Relaxed structures: GaAs0.5P0.5/GaAs0.375P0.625 on In0.4375Ga0.5625P(001)

Each layer is strained to the substrate's lattice, and an alloy is one quasirandom cell.

Bulk GaAs0.5P0.5, strained in its (001) plane (GaAs0.5P0.5), relaxed in r2SCAN+rVV10:
{"group": "C2", "cell": {"a": 11.264, "b": 11.264, "c": 10.922, "beta": 90.0}, "sites": [["As", "4c", 0.125, 0.8731, 0.873], ["As", "4c", 0.1251, 0.3769, 0.8726], ["As", "4c", 0.1268, 0.125, 0.6229], ["As", "4c", 0.127, 0.125, 0.1272], ["Ga", "2a", 0, 0.2502, 0], ["Ga", "2a", 0, 0.7435, 0], ["Ga", "2b", 0, 0.2565, 0.5], ["Ga", "2b", 0, 0.7496, 0.5], ["Ga", "4c", 0.003, 0.5034, 0.2545], ["Ga", "4c", 0.0032, 0.9965, 0.2545], ["Ga", "4c", 0.2435, 0.75, 0.2502], ["Ga", "4c", 0.2465, 0.5032, 0.0044], ["Ga", "4c", 0.2467, 0.4969, 0.5041], ["Ga", "4c", 0.2497, 0.7501, 0.7412], ["P", "4c", 0.123, 0.625, 0.1273], ["P", "4c", 0.1232, 0.625, 0.6227], ["P", "4c", 0.125, 0.3769, 0.3771], ["P", "4c", 0.1251, 0.8731, 0.3774]]}

A superlattice of the two layers (25 As, 48 Ga and 23 P atoms), relaxed in r2SCAN:
96
Lattice="7.9649 0 0 0 7.9649 0 0 0 32.6118" pbc="T T T"
Ga 0.031 4.035 0.694
Ga 3.953 3.986 0.705
Ga 7.956 7.911 0.662
Ga 3.991 7.963 0.672
P 1.992 3.999 2.04
As 5.973 3.997 2.08
As 5.973 7.949 2.083
As 1.992 7.951 2.06
Ga 1.985 2.048 3.39
Ga 2.033 5.919 3.436
Ga 5.98 1.993 3.457
Ga 5.928 5.971 3.504
As 0.02 2.008 4.836
As 3.963 2.006 4.82
As 0.017 5.958 4.833
P 3.961 5.956 4.82
Ga 3.977 4.032 6.204
Ga 3.928 7.913 6.156
Ga 0.056 7.963 6.211
Ga 0.003 3.986 6.259
P 2.007 3.996 7.54
P 5.957 3.997 7.54
P 2.008 7.951 7.541
As 5.958 7.951 7.538
Ga 2.042 1.994 8.825
Ga 5.92 2.043 8.873
Ga 5.97 5.922 8.918
Ga 1.995 5.97 8.868
As 0.017 2.006 10.206
P 3.962 2.007 10.204
P 0.019 5.957 10.203
P 3.964 5.959 10.203
Ga 3.924 3.986 11.535
Ga 0.007 7.912 11.535
Ga 3.974 7.963 11.485
Ga 0.06 4.034 11.586
P 2.011 3.999 12.943
As 5.957 3.997 12.899
As 2.009 7.952 12.929
As 5.955 7.95 12.901
Ga 2.001 2.036 14.277
Ga 5.965 1.994 14.275
Ga 2.05 5.932 14.323
Ga 5.916 5.971 14.32
As 3.993 1.998 15.696
As 7.955 1.998 15.669
P 3.995 5.966 15.694
As 7.955 5.967 15.666
Ga 4.034 4.035 17.066
Ga 7.913 3.985 17.075
Ga 4.024 7.912 17.053
Ga 7.923 7.962 17.063
As 1.99 3.998 18.421
P 5.975 3.997 18.431
As 1.99 7.949 18.42
P 5.975 7.95 18.413
Ga 5.968 1.988 19.721
Ga 1.998 1.991 19.791
Ga 1.945 5.973 19.839
Ga 6.015 5.977 19.767
As 3.998 1.99 21.167
As 7.95 1.99 21.152
As 3.994 5.975 21.166
P 7.948 5.975 21.153
Ga 7.958 4.033 22.512
Ga 7.958 7.914 22.514
Ga 3.988 3.985 22.566
Ga 3.987 7.962 22.568
P 5.989 3.996 23.846
P 5.989 7.951 23.846
P 1.975 3.995 23.85
P 1.975 7.952 23.85
Ga 1.939 1.99 25.147
Ga 6.025 1.991 25.122
Ga 1.988 5.975 25.188
Ga 5.978 5.974 25.166
As 3.998 1.99 26.49
P 7.948 1.99 26.488
P 3.999 5.975 26.487
P 7.95 5.975 26.487
Ga 4.032 4.035 27.84
Ga 7.92 3.985 27.79
Ga 4.035 7.912 27.846
Ga 7.917 7.962 27.797
As 1.976 3.997 29.169
P 5.994 3.997 29.172
As 1.976 7.95 29.171
P 5.994 7.95 29.188
Ga 1.984 1.991 30.541
Ga 5.985 2 30.478
Ga 6.032 5.964 30.522
Ga 1.934 5.973 30.586
As 3.996 2 31.902
As 7.954 1.998 31.929
As 3.994 5.965 31.899
P 7.954 5.965 31.925
